Relaxed surfaces of FeCo (Pm-3m)

Miller indices refer to the conventional cell with roughly a = 2.8 Å. A slab's termination, or an adsorbate's site, needn't be the most stable one. Unless it was free, the lattice is the bulk crystal's, which may come from another functional.

A (310) slab (12 Co and 12 Fe atoms, net moment 57.9 μB), relaxed in r2SCAN:
24
Lattice="2.838 0 0 0 8.9747 0 0 0 24.0122" pbc="T T F"
Co 1.419 4.458 7.192
Fe 0 8.969 7.171
Fe 0 6.237 7.938
Co 1.419 1.745 8.01
Fe 0 3.576 8.838
Co 1.419 8.049 8.864
Fe 0 0.904 9.757
Co 1.419 5.39 9.772
Co 1.419 2.695 10.675
Fe 0 7.176 10.664
Fe 0 4.486 11.555
Co 1.419 8.973 11.555
Fe 0 1.796 12.457
Co 1.419 6.284 12.457
Co 1.419 3.587 13.337
Fe 0 8.081 13.348
Co 1.419 0.892 14.24
Fe 0 5.379 14.256
Co 1.419 7.208 15.149
Fe 0 2.707 15.174
Co 1.419 4.538 16.002
Fe 0 0.045 16.074
Co 1.419 1.824 16.82
Fe 0 6.288 16.841

A (320) slab (26 Co and 26 Fe atoms, net moment 124.1 μB), relaxed in r2SCAN:
52
Lattice="2.838 0 0 0 20.4654 0 0 0 24.3727" pbc="T T F"
Co 1.419 20.107 7.203
Fe 0 1.562 7.524
Fe 0 11.842 7.569
Co 1.419 3.511 7.973
Co 1.419 13.732 7.968
Fe 0 5.482 8.264
Fe 0 15.724 8.258
Co 1.419 7.443 8.727
Co 1.419 17.71 8.662
Fe 0 9.417 8.972
Fe 0 19.666 9.013
Co 1.419 11.385 9.443
Co 1.419 1.177 9.481
Fe 0 3.143 9.844
Fe 0 13.378 9.851
Co 1.419 5.111 10.239
Co 1.419 15.353 10.216
Fe 0 7.087 10.593
Fe 0 17.33 10.566
Co 1.419 9.061 10.985
Co 1.419 19.292 11.011
Fe 0 0.787 11.419
Fe 0 11.014 11.417
Co 1.419 2.753 11.826
Co 1.419 12.981 11.803
Fe 0 4.719 12.193
Fe 0 14.959 12.18
Co 1.419 16.926 12.547
Co 1.419 6.697 12.57
Fe 0 8.664 12.955
Fe 0 18.891 12.953
Co 1.419 0.387 13.362
Co 1.419 10.617 13.387
Fe 0 2.349 13.807
Fe 0 12.591 13.78
Co 1.419 14.567 14.134
Co 1.419 4.326 14.157
Fe 0 6.3 14.522
Fe 0 16.535 14.529
Co 1.419 8.293 14.93
Co 1.419 18.501 14.892
Fe 0 0.012 15.36
Fe 0 10.261 15.401
Co 1.419 12.235 15.646
Co 1.419 1.969 15.71
Fe 0 3.954 16.115
Fe 0 14.196 16.108
Co 1.419 5.946 16.405
Co 1.419 16.167 16.4
Fe 0 7.837 16.804
Fe 0 18.116 16.849
Co 1.419 20.037 17.17

A (320) slab (13 Co and 13 Fe atoms, net moment 62.1 μB), relaxed in r2SCAN with the first 10 atoms held:
26
Lattice="2.838 0 0 0 10.2327 0 0 0 23.9792" pbc="T T F"
Co 1.419 5.116 10.219
Fe 0 7.084 10.612
Co 1.419 9.052 11.006
Fe 0 0.787 11.399
Co 1.419 2.755 11.793
Fe 0 4.723 12.186
Co 1.419 6.691 12.58
Fe 0 8.658 12.973
Co 1.419 0.394 13.367
Fe 0 2.361 13.761
Co 1.419 9.856 7.199
Fe 0 1.55 7.509
Co 1.419 3.509 7.944
Fe 0 5.49 8.263
Co 1.419 7.463 8.693
Fe 0 9.42 9.012
Co 1.419 1.173 9.464
Fe 0 3.144 9.817
Co 1.419 4.333 14.142
Fe 0 6.299 14.53
Co 1.419 8.295 14.941
Fe 0 0.031 15.387
Co 1.419 2 15.63
Fe 0 3.949 16.113
Co 1.419 5.942 16.405
Fe 0 7.832 16.815

A (210) slab (9 Co and 9 Fe atoms, net moment 43.2 μB), relaxed in r2SCAN with the first 8 atoms held:
18
Lattice="2.838 0 0 0 6.3461 0 0 0 24.9283" pbc="T T F"
Fe 0 2.538 10.243
Co 1.419 4.442 10.878
Fe 0 0 11.512
Co 1.419 1.904 12.147
Fe 0 3.808 12.781
Co 1.419 5.711 13.416
Fe 0 1.269 14.051
Co 1.419 3.173 14.685
Co 1.419 5.732 7.201
Fe 0 1.24 7.746
Co 1.419 3.145 8.399
Fe 0 5.051 8.938
Co 1.419 0.628 9.641
Fe 0 5.079 15.309
Co 1.419 0.669 15.955
Fe 0 2.567 16.643
Co 1.419 4.512 17.124
Fe 0 6.339 17.763
